Relaxed crystal structures

Co2Pt (Cmcm), relaxed in r2SCAN:
{"group": "Cmcm", "cell": {"a": 2.65, "b": 13.48, "c": 4.194}, "sites": [["Pt", "4c", 0, 0.111, 0.25], ["Co", "4c", 0, 0.4432, 0.25], ["Co", "4c", 0, 0.7779, 0.25]]}

Co2Pt (C2/c), relaxed in r2SCAN:
{"group": "C2/c", "cell": {"a": 7.82, "b": 4.531, "c": 5.019, "beta": 122.65}, "sites": [["Pt", "4e", 0, 0.0899, 0.25], ["Co", "8f", 0.3371, 0.0829, 0.2539]]}

Co2H (I41/amd), relaxed in r2SCAN:
{"group": "I4_1/amd", "origin": 1, "cell": {"a": 3.604, "c": 7.15}, "sites": [["H", "4a", 0, 0, 0], ["Co", "8e", 0, 0, 0.2544]]}

Co2Ni (C2/c), relaxed in r2SCAN:
{"group": "C2/c", "cell": {"a": 7.644, "b": 4.202, "c": 4.718, "beta": 122.21}, "sites": [["Ni", "4e", 0, 0.0652, 0.25], ["Co", "8f", 0.3332, 0.0661, 0.2616]]}
